Relaxed structures: Fm-3m VN(100) on P4/mmm MnGa(001)

5 cells of VN(100) on 5 of MnGa(001), with [03-1] along [120]; the film is strained by −4.6% and −4.6% in the plane and +3.1% along its normal. The learned potential PET-MAD placed the film on the substrate, for up to three pairs of terminations. DFT then relaxed up to 6 Å on each side of the interface, with the rest of the substrate held and the rest of the film rigid, and the same atoms of each slab alone.

The interface (20 Ga, 20 Mn, 30 N and 30 V atoms), relaxed in r2SCAN+rVV10:
100
Lattice="2.7659 5.5319 0 -5.5319 2.7659 0 0 0 40.32" pbc="T T F"
Ga -1.383 1.383 7.381
Ga -4.149 4.149 7.381
Ga -1.383 4.149 7.381
Ga 1.383 4.149 7.381
Ga -1.383 6.915 7.381
Mn 0 0 9.202
Mn -2.766 2.766 9.202
Mn 0 2.766 9.202
Mn -2.766 5.532 9.202
Mn 0 5.532 9.202
Ga -1.383 1.383 11.023
Ga -4.149 4.149 11.023
Ga -1.383 4.149 11.023
Ga 1.383 4.149 11.023
Ga -1.383 6.915 11.023
Mn 0 0 12.843
Mn -2.766 2.766 12.843
Mn 0 2.766 12.843
Mn -2.766 5.532 12.843
Mn 0 5.532 12.843
Ga -1.383 1.383 14.664
Ga -4.149 4.149 14.664
Ga -1.383 4.149 14.664
Ga 1.383 4.149 14.664
Ga -1.383 6.915 14.664
Mn -2.77 5.53 16.445
Mn 0.004 5.524 16.438
Mn -2.767 2.77 16.499
Mn -0.001 2.785 16.452
Mn 2.754 5.528 16.495
Ga -4.195 4.255 18.238
Ga -1.38 6.828 18.226
Ga -1.382 1.385 18.264
Ga -1.337 4.162 18.289
Ga 1.353 4.139 18.369
Mn -2.921 2.841 19.837
Mn -2.665 8.226 19.929
Mn -0.202 2.729 20.234
Mn -2.636 5.453 20.186
Mn 0.187 5.748 20.252
N -4.254 2.969 21.525
N -0.443 2.457 22.212
N -2.099 4.736 22.185
N 0.183 6.288 22.219
N 1.774 4.058 22.369
V -0.562 0.5 22.456
V -2.441 2.732 22.455
V -0.205 4.364 22.498
V -4.031 4.77 22.457
V -1.769 6.767 22.453
V -0.412 2.446 24.341
V 1.808 4.116 24.348
V -2.066 4.644 24.294
V 0.126 6.319 24.319
V -4.291 2.996 24.398
N -0.699 0.514 24.536
N -2.351 2.723 24.537
N -4.001 4.931 24.513
N -1.799 6.584 24.525
N -0.137 4.384 24.564
N -0.412 2.446 26.556
N -4.291 2.998 26.576
N 1.797 4.106 26.636
N -2.076 4.66 26.564
N 0.135 6.322 26.573
V -0.697 0.511 26.796
V -2.349 2.728 26.801
V -0.143 4.383 26.794
V -4.007 4.935 26.794
V -1.795 6.591 26.798
N -0.697 0.514 28.816
V -0.421 2.451 28.816
N -2.357 2.727 28.816
V -4.293 3.004 28.816
V 1.792 4.11 28.816
N -0.144 4.387 28.816
V -2.08 4.663 28.816
N -4.017 4.94 28.816
V 0.132 6.323 28.816
N -1.804 6.6 28.816
N -0.419 2.445 30.887
N -4.292 2.998 30.887
N 1.794 4.105 30.887
N -2.079 4.658 30.887
N 0.134 6.317 30.887
V -0.697 0.509 31.108
V -2.356 2.722 31.108
V -0.143 4.381 31.108
V -4.016 4.935 31.108
V -1.803 6.594 31.108
V -0.417 2.455 32.904
V -4.289 3.008 32.904
V 1.796 4.115 32.904
V -2.076 4.668 32.904
V 0.136 6.327 32.904
N -0.692 0.519 33.201
N -2.352 2.732 33.201
N -0.139 4.391 33.201
N -4.011 4.945 33.201
N -1.798 6.604 33.201

The strained slab of Fm-3m VN(100) alone (30 N and 30 V atoms), relaxed in r2SCAN+rVV10:
60
Lattice="2.7659 5.5319 0 -5.5319 2.7659 0 0 0 24" pbc="T T F"
N -0.751 3.12 6.425
N -4.622 3.674 6.425
N 1.463 4.78 6.424
N -2.409 5.333 6.426
N -0.197 6.992 6.425
V -1.026 1.184 6.75
V 1.187 2.845 6.751
V -2.685 3.397 6.751
V -0.472 5.056 6.75
V -2.131 7.27 6.751
V -0.755 3.12 8.568
V -4.625 3.668 8.568
V 1.455 4.774 8.568
V -2.415 5.327 8.569
V -0.205 6.99 8.568
N -1.03 1.182 8.735
N 1.181 2.839 8.74
N -2.69 3.393 8.742
N -0.478 5.056 8.741
N -2.14 7.266 8.74
N -0.751 3.119 10.773
N -4.623 3.673 10.773
N 1.462 4.779 10.773
N -2.411 5.332 10.773
N -0.198 6.992 10.772
V -1.027 1.184 11.101
V 1.186 2.843 11.101
V -2.686 3.396 11.101
V -0.474 5.056 11.102
V -2.133 7.269 11.101
N -1.028 1.185 13.038
N 1.185 2.845 13.038
V -0.751 3.121 13.038
N -2.688 3.398 13.038
V -4.624 3.674 13.038
V 1.461 4.781 13.038
N -0.475 5.057 13.038
V -2.411 5.334 13.038
V -0.198 6.994 13.038
N -2.135 7.27 13.038
N -0.75 3.116 15.11
N -4.622 3.669 15.11
N 1.463 4.775 15.11
N -2.409 5.328 15.11
N -0.197 6.988 15.11
V -1.027 1.18 15.331
V 1.185 2.839 15.331
V -2.687 3.392 15.331
V -0.474 5.052 15.331
V -2.134 7.265 15.331
V -0.747 3.125 17.127
V -4.62 3.679 17.127
V 1.465 4.785 17.127
V -2.407 5.338 17.127
V -0.194 6.998 17.127
N -1.023 1.19 17.424
N 1.19 2.849 17.424
N -2.682 3.402 17.424
N -0.469 5.062 17.424
N -2.129 7.275 17.424
